Relaxed structures from a DFT study of interstitial H near the interface of SiO2 on Si(111)

They can include metastable forms and reference structures, such as a clean host or a free molecule. Learned potentials proposed many of the starting structures, and made any amorphous part.

A periodic cell (H7O85Si182, charge -1), relaxed in r2SCAN:
274
Lattice="11.5491 0 0 0 13.3358 0 -0.2515 0.7446 30.4363" pbc="T T T"
Si 7.595 0.203 0.636
Si 9.567 3.64 0.575
Si 11.437 0.295 0.692
Si 1.954 3.454 0.744
Si 0.031 6.912 0.728
Si 3.755 6.945 0.723
Si 1.853 10.283 0.721
Si 5.599 10.337 0.689
Si 9.587 10.274 0.661
Si 3.774 0.395 0.78
Si 5.679 3.607 0.807
Si 7.617 6.86 0.845
Si 7.59 9.176 1.339
Si 7.655 2.47 1.373
Si 1.844 12.527 1.436
Si 11.464 2.512 1.462
Si 1.898 5.726 1.474
Si 9.613 5.821 1.492
Si 11.489 9.147 1.483
Si 3.749 9.157 1.525
Si 5.665 12.526 1.508
Si 9.535 12.484 1.466
Si 5.658 5.824 1.572
Si 3.826 2.509 1.746
Si 7.618 9.165 3.743
Si 7.648 2.475 3.769
Si 11.477 2.495 3.83
Si 1.876 5.779 3.84
Si 9.589 5.813 3.841
Si 11.477 9.148 3.834
Si 1.848 12.502 3.81
Si 9.546 12.486 3.822
Si 5.685 5.824 3.904
Si 3.774 9.156 3.867
Si 5.688 12.502 3.859
Si 3.796 2.491 4.035
Si 9.554 1.373 4.609
Si 7.642 4.7 4.592
Si 11.492 4.701 4.647
Si 1.848 8.019 4.608
Si 9.534 8.05 4.595
Si 5.714 8.062 4.625
Si 3.759 11.386 4.636
Si 7.62 11.367 4.599
Si 11.475 11.378 4.607
Si 1.831 1.366 4.663
Si 5.747 1.372 4.67
Si 3.779 4.723 4.723
Si 1.84 1.36 7.019
Si 5.733 1.365 7.014
Si 9.556 1.37 6.971
Si -0.058 4.705 6.995
Si 3.784 4.715 7.049
Si 7.643 4.707 6.954
Si 1.856 8.029 6.962
Si 9.548 8.044 6.967
Si 5.718 8.055 6.982
Si 3.772 11.38 6.996
Si 7.634 11.364 6.963
Si 11.475 11.373 6.966
Si 7.646 0.241 7.774
Si 11.46 0.247 7.789
Si 3.785 0.265 7.792
Si 1.853 3.59 7.793
Si 5.729 3.597 7.766
Si 9.556 3.595 7.753
Si 3.786 6.946 7.773
Si 7.629 6.927 7.77
Si 11.48 6.934 7.76
Si 1.841 10.25 7.754
Si 5.707 10.273 7.773
Si 9.555 10.262 7.77
Si 1.859 3.592 10.139
Si 5.738 3.596 10.11
Si 9.56 3.599 10.102
Si -0.052 6.933 10.12
Si 3.789 6.935 10.117
Si 7.631 6.93 10.138
Si 1.839 10.241 10.109
Si 5.714 10.269 10.131
Si 9.562 10.262 10.137
Si 7.64 13.574 10.124
Si 11.459 13.578 10.147
Si 3.787 0.263 10.159
Si -0.083 2.479 10.892
Si 3.808 2.514 10.899
Si 7.653 2.462 10.888
Si 1.875 5.816 10.916
Si 5.695 5.808 10.914
Si 9.572 5.826 10.887
Si 3.777 9.155 10.887
Si 7.638 9.159 10.926
Si 1.846 12.456 10.892
Si 5.716 12.481 10.942
Si -0.08 9.137 10.951
Si 9.534 12.472 10.968
Si -0.074 2.479 13.234
Si 3.826 2.539 13.246
Si 7.67 2.457 13.234
Si 9.593 5.829 13.233
Si 3.777 9.151 13.228
Si 1.84 12.437 13.238
Si 1.896 5.814 13.278
Si 5.688 5.796 13.273
Si -0.088 9.124 13.328
Si 7.646 9.159 13.29
Si 5.717 12.482 13.308
Si 9.511 12.477 13.342
Si 1.894 1.365 13.847
Si 7.663 4.696 13.918
Si 5.725 1.399 14.029
Si -0.037 4.701 14.017
Si 5.703 8.038 13.976
Si 3.779 11.354 14.037
Si 9.576 1.378 14.12
Si 1.881 8.033 14.063
Si 9.52 8.007 14.141
Si -0.112 11.361 14.077
Si 3.778 4.721 14.209
Si 7.596 11.346 14.203
Si 1.933 1.334 16.129
Si 7.684 4.662 16.223
Si 5.703 8.03 16.298
Si 5.723 1.41 16.371
Si 0.001 4.713 16.358
Si 1.9 8.038 16.418
Si 3.753 11.338 16.384
Si 11.375 11.346 16.433
Si 9.602 1.399 16.51
Si 9.49 7.937 16.536
Si 7.55 11.319 16.627
Si 3.779 4.722 16.67
Si 3.806 13.58 17.036
Si 1.779 10.278 17.108
Si 0.065 13.606 17.056
Si 1.812 3.433 17.168
Si 5.82 3.634 17.18
Si 9.613 3.689 17.173
Si 7.467 6.777 17.178
Si -0.019 6.927 17.169
Si 7.606 13.631 17.186
Si 3.858 7.045 17.347
Si 5.559 10.143 17.313
Si 9.49 10.15 17.33
H 3.76 13.621 18.515
O 0.539 13.75 18.633
O 1.501 2.959 18.733
O 6.956 6.442 18.731
O 1.692 10.334 18.738
O 7.396 0.502 18.806
O 6.214 3.852 18.774
O 9.707 3.973 18.789
O 4.127 7.445 18.947
O 5.245 9.84 18.924
O 9.543 9.937 18.973
Si 0.165 6.864 19.504
Si 1.182 1.588 19.552
Si 6.61 5.148 19.687
H 1.189 5.874 19.907
Si 4.54 8.721 19.908
O 10.224 6.343 19.985
O 0.6 8.331 20.1
O 7.94 11.641 20.097
Si 9.569 4.85 20.158
Si 1.619 9.602 20.172
Si 8.002 13.252 20.174
O 2.528 1.041 20.252
O 9.521 13.754 20.333
Si 8.879 10.356 20.395
O 7.985 4.882 20.499
O 3.141 9.212 20.563
O 0.12 1.849 20.719
O 5.328 5.354 20.658
O 7.989 9.192 21.058
O 5.537 8.456 21.17
O 1.092 10.71 21.213
O 10.392 4.13 21.309
O 10.03 10.726 21.444
O 7.18 13.787 21.419
Si 10.579 0.911 21.452
O 4.735 1.355 21.529
Si 3.138 1.427 21.693
Si -0.151 11.311 22.044
O 11.314 12.924 22.022
O 2.646 2.916 22.107
Si 6.748 9.066 22.107
Si 5.166 5.478 22.278
Si 5.986 0.836 22.401
O 9.91 1.874 22.57
O 1.349 6.821 22.587
O 6.605 6.04 22.689
O 3.896 6.413 22.719
O 6.355 10.541 22.662
Si 10.419 3.432 22.771
O 2.625 13.732 22.842
O 5.023 4.04 23.008
H 0.494 7.016 22.979
O 5.527 12.892 23.243
O 0.371 3.32 23.313
O 6.51 1.946 23.42
Si 1.946 3.348 23.517
O 7.166 8.289 23.467
Si 2.523 6.315 23.593
O 0 10.819 23.559
O 9.629 4.417 23.722
Si 6.04 11.524 23.897
O 2.393 4.78 24.045
Si 5.916 3.266 24.123
Si 7.074 6.755 24.067
Si 2.273 0.68 24.409
O 2.368 2.269 24.647
O 7.084 4.146 24.705
O 0.758 13.582 24.702
O 8.382 6.197 24.775
O 4.828 11.005 24.829
O 2.293 10.867 24.946
O 7.319 11.796 24.869
H 9.859 13.079 24.876
O 5.744 6.613 25.049
O 2.361 7.114 25.008
Si 0.711 10.567 24.975
Si 8.677 4.446 25.089
O 0.577 9.007 25.308
O 3.327 13.225 25.346
O 4.948 2.868 25.362
H 8.982 2.963 25.355
Si 3.547 11.638 25.585
Si 11.1 13.053 25.644
Si 1.474 7.918 26.091
O 0.003 11.536 26.058
Si 7.548 12.027 26.459
Si 5.735 6.259 26.624
O 9.055 4.788 26.719
O 7.593 13.592 26.85
Si 5.082 3.261 26.919
O 8.936 11.309 26.895
O 0.353 7.129 26.983
O 10.939 13.946 26.969
O 5.808 4.702 27.058
O 6.997 7.077 27.176
O 2.49 8.592 27.166
O 3.748 11.433 27.182
O 4.361 6.774 27.296
O 6.362 11.335 27.288
O 3.632 3.33 27.616
O 5.907 2.114 27.694
O 10.918 3.159 27.787
O 10.632 9.388 27.795
O 1.551 1.773 27.915
Si 9.417 3.777 27.904
Si 7.309 1.383 27.976
Si -0.055 1.674 28.031
O 8.46 2.48 28.01
Si 3.781 8.086 28.002
O 4.919 9.231 28.002
Si 5.02 10.841 27.996
O 9.464 7.087 28.139
Si 10.906 7.797 28.077
Si 9.308 10.284 28.084
Si 7.957 7.644 28.292
O 8.059 9.263 28.272
Si 2.675 2.631 28.69
O 9.322 4.502 29.375
O 7.25 14.028 29.447
O 11.086 1.101 29.493
O 0.029 7.639 29.538
O 3.383 7.732 29.523
O 9.482 11.126 29.456
O 5.044 11.34 29.527
O 3.498 1.569 29.618
O 1.967 3.8 29.591
O 7.271 7.231 29.687
H 1.621 10.982 29.666
H 5.254 4.372 29.764

A periodic cell (H7O85Si182, net moment 1 μB), relaxed in r2SCAN:
274
Lattice="11.5491 0 0 0 13.3358 0 -0.2515 0.7446 30.4363" pbc="T T T"
Si 9.532 3.625 0.562
Si 7.618 0.201 0.653
Si 11.423 0.278 0.705
Si 1.951 3.448 0.715
Si 0.028 6.899 0.738
Si 9.569 10.245 0.678
Si 1.841 10.275 0.72
Si 5.599 10.324 0.708
Si 3.772 0.384 0.771
Si 5.664 3.599 0.807
Si 3.75 6.94 0.756
Si 7.609 6.859 0.853
Si 7.637 2.463 1.392
Si 11.453 2.509 1.429
Si 7.578 9.165 1.374
Si 1.84 12.521 1.433
Si 1.892 5.712 1.483
Si 9.602 5.808 1.481
Si 11.482 9.135 1.49
Si 3.738 9.158 1.537
Si 5.669 12.524 1.494
Si 9.534 12.459 1.487
Si 5.654 5.815 1.582
Si 3.809 2.497 1.737
Si 7.637 2.474 3.786
Si 11.465 2.497 3.814
Si 9.578 5.805 3.841
Si 11.468 9.142 3.844
Si 7.607 9.158 3.772
Si 1.839 12.5 3.811
Si 9.54 12.476 3.841
Si 1.867 5.773 3.85
Si 5.678 5.82 3.916
Si 3.764 9.156 3.88
Si 5.684 12.501 3.855
Si 3.782 2.488 4.032
Si 9.549 1.37 4.606
Si 7.636 4.697 4.602
Si 11.482 4.696 4.647
Si 1.841 8.014 4.615
Si 9.528 8.041 4.601
Si 5.701 8.056 4.637
Si 3.755 11.389 4.635
Si 7.61 11.365 4.609
Si 11.472 11.372 4.613
Si 1.817 1.364 4.655
Si 5.734 1.369 4.669
Si 3.772 4.717 4.726
Si 1.828 1.361 7.015
Si 5.722 1.365 7.017
Si 9.55 1.371 6.972
Si 7.637 4.706 6.965
Si 11.482 4.703 6.998
Si 1.849 8.027 6.971
Si 9.541 8.04 6.974
Si 5.708 8.053 6.994
Si 3.765 11.382 6.998
Si 7.624 11.363 6.972
Si 11.47 11.372 6.974
Si 3.776 4.713 7.055
Si 7.639 0.243 7.77
Si 11.453 0.246 7.787
Si 3.774 0.266 7.788
Si 1.845 3.588 7.79
Si 5.722 3.596 7.768
Si 9.551 3.593 7.755
Si 3.779 6.941 7.78
Si 7.622 6.926 7.774
Si 11.474 6.931 7.762
Si 1.837 10.249 7.754
Si 5.698 10.272 7.774
Si 9.55 10.26 7.767
Si 1.854 3.592 10.138
Si 5.735 3.595 10.115
Si 9.559 3.598 10.107
Si -0.055 6.932 10.124
Si 3.786 6.93 10.128
Si 7.629 6.928 10.143
Si 1.838 10.241 10.112
Si 5.709 10.268 10.132
Si 9.559 10.263 10.136
Si 7.636 13.577 10.123
Si 11.455 13.579 10.148
Si 3.78 0.265 10.156
Si -0.082 2.478 10.894
Si 3.803 2.513 10.893
Si 7.653 2.463 10.886
Si 1.87 5.813 10.917
Si 5.697 5.804 10.917
Si 9.571 5.824 10.887
Si -0.082 9.138 10.945
Si 3.775 9.152 10.884
Si 7.637 9.159 10.918
Si 1.843 12.458 10.886
Si 5.712 12.482 10.93
Si 9.531 12.474 10.96
Si -0.071 2.484 13.24
Si 3.818 2.541 13.243
Si 7.671 2.459 13.235
Si 9.593 5.828 13.235
Si 3.774 9.151 13.226
Si 1.835 12.443 13.235
Si 1.889 5.814 13.282
Si 5.695 5.794 13.281
Si -0.091 9.13 13.325
Si 7.645 9.161 13.282
Si 5.713 12.483 13.297
Si 9.508 12.483 13.336
Si 1.894 1.365 13.86
Si 7.673 4.693 13.933
Si 5.722 1.401 14.008
Si -0.042 4.701 14.028
Si 5.704 8.039 13.965
Si 3.775 11.356 14.021
Si 9.581 1.384 14.115
Si 1.877 8.034 14.053
Si 9.52 8.009 14.127
Si -0.114 11.369 14.066
Si 3.779 4.723 14.198
Si 7.596 11.348 14.183
Si 1.933 1.346 16.149
Si 7.704 4.662 16.248
Si 5.716 1.416 16.348
Si 5.702 8.038 16.288
Si -0.005 4.717 16.38
Si 1.899 8.045 16.409
Si 3.748 11.346 16.368
Si 11.379 11.363 16.426
Si 9.612 1.411 16.511
Si 9.486 7.945 16.523
Si 7.553 11.324 16.609
Si 3.783 4.73 16.656
Si 3.811 13.583 17.041
Si 1.775 10.285 17.09
Si 0.067 13.619 17.079
Si 7.606 13.642 17.137
Si 1.818 3.453 17.175
Si 5.819 3.635 17.162
Si 9.627 3.686 17.235
Si 7.466 6.788 17.169
Si -0.025 6.94 17.168
Si 3.856 7.051 17.327
Si 5.557 10.157 17.287
Si 9.499 10.159 17.308
H 3.784 13.611 18.524
O 6.957 6.45 18.742
O 1.656 10.345 18.73
O 0.511 13.789 18.684
O 7.393 0.524 18.78
O 1.507 3.001 18.767
O 6.188 3.842 18.782
O 9.745 3.925 18.888
O 4.121 7.45 18.946
O 5.232 9.868 18.915
O 9.563 9.937 18.971
Si 0.147 6.88 19.496
Si 1.168 1.637 19.564
Si 6.601 5.146 19.655
H 1.166 5.895 19.932
Si 4.507 8.75 19.866
O 10.213 6.343 20.018
O 0.571 8.342 20.137
O 7.954 11.649 20.078
Si 8.027 13.247 20.098
Si 9.546 4.867 20.196
Si 1.593 9.614 20.153
O 2.516 1.098 20.3
O 9.523 13.78 20.328
Si 8.898 10.363 20.371
O 7.953 4.876 20.518
O 3.115 9.227 20.551
O 5.331 5.343 20.672
O 0.109 1.909 20.767
O 7.973 9.236 21.069
O 5.495 8.509 21.163
O 1.085 10.726 21.214
Si 10.58 0.917 21.442
O 7.202 13.774 21.383
O 10.258 4.248 21.505
O 10.016 10.751 21.455
O 4.751 1.455 21.604
Si 3.125 1.483 21.724
Si 6.684 9.185 22.045
Si -0.153 11.323 22.041
O 11.309 12.945 22.037
O 2.705 2.985 22.16
Si 5.998 0.8 22.314
Si 5.186 5.509 22.263
O 9.844 1.869 22.582
O 1.366 6.851 22.605
O 6.309 10.678 22.584
O 6.619 6.096 22.701
Si 10.443 3.394 22.838
O 3.919 6.39 22.761
O 2.658 13.783 22.882
H 0.663 7.404 22.952
O 5.144 4.071 23.066
H 7.726 2.02 23.234
O 6.746 2.039 23.277
O 0.402 3.254 23.311
O 5.608 13.031 23.368
O 7.038 8.439 23.466
Si 1.971 3.369 23.561
Si 2.526 6.349 23.616
O 0 10.837 23.562
Si 6.056 11.563 23.905
Si 6.982 6.927 24.025
O 9.711 4.11 24.074
O 2.364 4.816 24.077
Si 6.013 3.338 24.176
Si 2.293 0.709 24.455
O 8.39 6.375 24.639
O 2.413 2.302 24.692
O 0.77 13.627 24.722
O 7.302 4.024 24.772
O 4.827 11.049 24.796
H 9.889 13.068 24.847
O 2.305 10.891 24.933
O 7.356 11.758 24.853
O 2.401 7.153 25.02
Si 0.725 10.579 24.97
Si 8.686 4.831 25.065
O 5.765 6.612 25.067
O 5.111 2.709 25.326
O 0.602 9.015 25.293
O 3.339 13.241 25.383
Si 3.553 11.647 25.601
Si 11.113 13.057 25.648
Si 1.488 7.935 26.108
O 0.029 11.549 26.06
Si 7.56 11.987 26.457
O 9.133 4.692 26.599
Si 5.71 6.227 26.653
O 7.544 13.564 26.805
Si 5.065 3.167 26.913
O 5.747 4.635 26.931
O 8.96 11.309 26.891
O 10.893 13.966 26.948
O 0.357 7.126 26.96
O 7.054 6.91 27.177
O 2.499 8.593 27.185
O 3.768 11.406 27.182
O 4.359 6.756 27.319
O 6.367 11.284 27.252
O 3.587 3.234 27.511
O 5.884 2.066 27.735
O 8.424 2.478 27.731
O 10.91 3.143 27.796
O 10.634 9.364 27.779
O 1.527 1.733 27.915
Si 9.411 3.733 27.891
Si 7.314 1.351 27.956
Si 3.78 8.079 28.038
O 4.941 9.197 27.978
Si 5.039 10.809 28.006
Si -0.072 1.644 28.055
O 9.48 7.039 28.093
Si 10.917 7.78 28.083
O 8.055 9.209 28.133
Si 9.302 10.251 28.073
Si 7.973 7.601 28.283
Si 2.662 2.598 28.679
O 9.2 4.445 29.324
O 7.377 0.734 29.434
O 11.034 1.069 29.489
O 1.985 3.801 29.543
O 0.027 7.614 29.534
O 3.385 7.726 29.541
O 9.421 11.059 29.456
O 5.081 11.312 29.52
O 3.504 1.555 29.593
O 7.272 7.257 29.673
H 1.611 10.969 29.662
H 5.251 4.366 29.757

A periodic cell (H7O85Si182, charge -1), relaxed in r2SCAN:
274
Lattice="11.5491 0 0 0 13.3358 0 -0.2515 0.7446 30.4363" pbc="T T T"
Si 7.668 0.219 0.493
Si 9.63 3.71 0.586
Si 5.671 10.371 0.608
Si 11.467 0.292 0.727
Si 3.778 0.408 0.739
Si 1.971 3.477 0.749
Si 0.004 6.912 0.726
Si 3.715 6.9 0.726
Si 1.875 10.301 0.7
Si 9.634 10.292 0.66
Si 5.711 3.612 0.768
Si 7.624 6.848 0.851
Si 7.706 2.481 1.271
Si 7.628 9.179 1.303
Si 3.799 9.164 1.418
Si 5.717 12.569 1.412
Si 11.491 2.522 1.47
Si 1.863 5.729 1.514
Si 11.523 9.151 1.471
Si 1.876 12.533 1.452
Si 9.547 12.499 1.462
Si 5.652 5.821 1.558
Si 9.615 5.848 1.56
Si 3.857 2.519 1.715
Si 7.674 2.487 3.696
Si 7.64 9.172 3.716
Si 11.498 2.501 3.834
Si 3.804 9.162 3.788
Si 11.501 9.153 3.824
Si 1.873 12.506 3.815
Si 5.715 12.522 3.783
Si 9.562 12.497 3.812
Si 1.87 5.787 3.866
Si 5.694 5.83 3.891
Si 9.597 5.827 3.89
Si 3.819 2.497 4.009
Si 5.779 1.383 4.628
Si 9.561 1.387 4.591
Si 7.646 4.694 4.581
Si 1.881 8.038 4.59
Si 5.731 8.072 4.596
Si 9.552 8.072 4.599
Si 3.798 11.389 4.591
Si 7.629 11.38 4.569
Si 11.491 11.386 4.594
Si 1.856 1.374 4.655
Si 3.789 4.727 4.711
Si 11.498 4.701 4.671
Si 7.649 4.71 6.945
Si 1.88 8.046 6.948
Si 7.642 11.376 6.939
Si 1.858 1.37 7.01
Si 5.752 1.374 6.981
Si 9.565 1.382 6.956
Si -0.049 4.711 7.011
Si 3.796 4.722 7.04
Si 5.729 8.066 6.961
Si 9.562 8.063 6.967
Si 3.797 11.385 6.96
Si 11.489 11.384 6.954
Si -0.052 6.95 7.75
Si 1.86 10.267 7.735
Si 3.806 0.271 7.766
Si 7.657 0.251 7.76
Si 11.472 0.26 7.774
Si 1.867 3.597 7.794
Si 5.738 3.6 7.758
Si 9.561 3.602 7.754
Si 7.64 6.936 7.754
Si 3.802 6.954 7.766
Si 5.721 10.281 7.76
Si 9.565 10.281 7.76
Si -0.081 0.257 10.137
Si 3.8 0.271 10.138
Si 7.648 0.251 10.115
Si 1.869 3.6 10.138
Si 5.746 3.601 10.104
Si 9.565 3.608 10.103
Si -0.042 6.948 10.111
Si 3.8 6.942 10.116
Si 7.64 6.941 10.126
Si 1.851 10.257 10.092
Si 5.722 10.279 10.12
Si 9.569 10.281 10.128
Si -0.075 2.491 10.893
Si 3.816 2.518 10.894
Si 7.659 2.472 10.891
Si 1.879 5.825 10.913
Si 5.71 5.813 10.911
Si 9.581 5.837 10.882
Si -0.071 9.156 10.937
Si 3.782 9.167 10.875
Si 7.649 9.171 10.914
Si 1.856 12.472 10.88
Si 5.725 12.492 10.933
Si 9.543 12.49 10.964
Si -0.07 2.493 13.239
Si 3.83 2.545 13.242
Si 7.674 2.469 13.241
Si 9.598 5.839 13.232
Si 3.774 9.164 13.216
Si 1.846 12.454 13.229
Si 1.89 5.821 13.277
Si 5.703 5.802 13.275
Si -0.085 9.144 13.317
Si 7.653 9.176 13.279
Si 5.721 12.495 13.301
Si 9.517 12.496 13.341
Si 1.897 1.377 13.858
Si 7.681 4.703 13.945
Si 5.705 8.053 13.948
Si 5.728 1.409 14.035
Si -0.043 4.709 14.04
Si 3.781 11.367 14.03
Si 9.581 1.396 14.13
Si 1.876 8.041 14.051
Si 9.526 8.021 14.13
Si -0.105 11.38 14.073
Si 3.781 4.732 14.19
Si 7.601 11.363 14.196
Si 1.932 1.351 16.144
Si 7.71 4.668 16.262
Si 5.695 8.052 16.263
Si 5.722 1.423 16.38
Si -0.013 4.721 16.395
Si 1.885 8.041 16.405
Si 3.75 11.353 16.379
Si 11.384 11.37 16.433
Si 9.607 1.419 16.526
Si 9.488 7.957 16.526
Si 3.777 4.737 16.641
Si 7.554 11.342 16.622
Si 3.804 13.593 17.049
Si 1.778 10.278 17.097
Si 0.065 13.629 17.081
Si 1.818 3.454 17.178
Si 5.812 3.655 17.167
Si 7.456 6.807 17.152
Si -0.034 6.939 17.191
Si 7.611 13.654 17.196
Si 9.626 3.687 17.278
Si 3.854 7.058 17.308
Si 5.563 10.16 17.289
Si 9.497 10.172 17.312
H 3.754 13.626 18.53
O 0.517 0.462 18.667
O 6.914 6.503 18.704
O 1.679 10.299 18.729
O 7.423 0.548 18.819
O 1.527 2.99 18.754
O 6.16 3.9 18.772
O 9.744 3.913 18.92
O 4.123 7.451 18.911
O 5.252 9.848 18.901
O 9.554 9.951 18.958
Si 0.189 6.833 19.525
Si 1.174 1.634 19.578
Si 6.566 5.211 19.651
H 1.245 5.856 19.878
Si 4.546 8.72 19.868
O 10.288 6.273 20.081
O 0.618 8.297 20.135
O 7.971 11.68 20.079
Si 1.632 9.575 20.165
Si 8.015 13.289 20.187
O 2.5 1.062 20.296
Si 9.528 4.834 20.255
Si 8.9 10.39 20.373
O 9.522 13.809 20.391
O 7.932 4.953 20.468
O 3.157 9.199 20.548
O 5.306 5.431 20.648
O 0.1 1.935 20.74
O 7.997 9.238 21.045
O 5.552 8.449 21.126
O 1.124 10.687 21.207
O 10.055 10.753 21.416
O 7.173 13.794 21.431
Si 10.625 0.919 21.479
O 4.73 1.349 21.555
O 10.088 4.177 21.599
Si 3.135 1.419 21.734
Si 6.721 9.139 22.047
Si -0.115 11.31 22.019
O -0.15 12.924 21.961
O 2.68 2.913 22.172
Si 5.18 5.525 22.264
Si 5.991 0.849 22.423
O 1.355 6.736 22.608
O 6.278 10.603 22.562
O 10.013 1.795 22.701
O 6.623 6.099 22.689
O 3.918 6.436 22.752
O 2.615 13.725 22.877
Si 10.405 3.365 22.953
O 5.111 4.082 22.977
H 0.568 7.124 22.996
O 0.407 3.474 23.287
O 5.543 12.936 23.303
O 6.533 1.978 23.42
O 7.124 8.396 23.448
O 0.005 10.809 23.531
Si 1.97 3.357 23.568
Si 2.545 6.298 23.627
Si 6.009 11.514 23.875
Si 7.01 6.887 24.034
Si 5.929 3.286 24.124
O 2.49 4.764 24.102
O 9.677 4.011 24.225
Si 2.221 0.647 24.441
O 2.281 2.239 24.69
O 8.385 6.312 24.692
O 4.75 10.991 24.734
O 0.702 13.524 24.693
O 7.171 4.067 24.755
O 7.299 11.65 24.841
H 9.8 13.083 24.934
O 2.355 7.118 25.019
Si 0.675 10.521 24.961
O 2.253 10.814 24.994
Si 8.578 4.738 25.143
O 5.759 6.644 25.055
O 4.908 2.979 25.325
O 0.526 8.95 25.255
O 3.26 13.186 25.384
Si 3.523 11.599 25.589
Si 11.061 12.992 25.666
O -0.074 11.458 26.035
Si 1.422 7.895 26.088
Si 7.386 11.809 26.476
Si 5.677 6.308 26.649
O 8.917 4.604 26.708
H 8.475 1.57 26.785
Si 5.095 3.277 26.916
O 8.861 11.259 26.928
O 5.796 4.752 27.032
O 0.304 7.079 26.951
O 7.005 13.24 27.011
O 11 13.826 27.027
O 6.329 10.73 27.07
O 4.273 6.8 27.247
O 6.905 7.185 27.198
O 2.387 8.572 27.204
O 3.786 11.358 27.168
O 5.932 2.102 27.568
O 3.644 3.365 27.616
Si 7.41 1.397 27.824
O 1.466 1.942 27.85
O 10.632 2.998 27.774
O 10.618 9.357 27.774
O 9.397 7.064 27.937
Si -0.107 1.642 28.048
Si 10.848 7.758 28.038
Si 5.028 10.707 27.991
Si 9.244 3.781 28.09
Si 3.627 8.006 28.082
Si 9.32 10.281 28.123
Si 7.939 7.646 28.315
O 4.708 9.162 28.321
O 8.109 9.246 28.467
O 8.05 2.862 28.594
Si 2.635 2.697 28.665
O 7.424 13.97 29.339
O 9.554 4.727 29.401
O 5.254 11.408 29.426
O 11.161 1.064 29.527
O 3.194 7.48 29.539
O -0.103 7.568 29.524
O 9.582 11.15 29.46
O 3.393 1.579 29.581
O 1.965 3.878 29.581
H 1.601 11.035 29.642
H 5.241 4.405 29.733
O 7.339 7.12 29.706
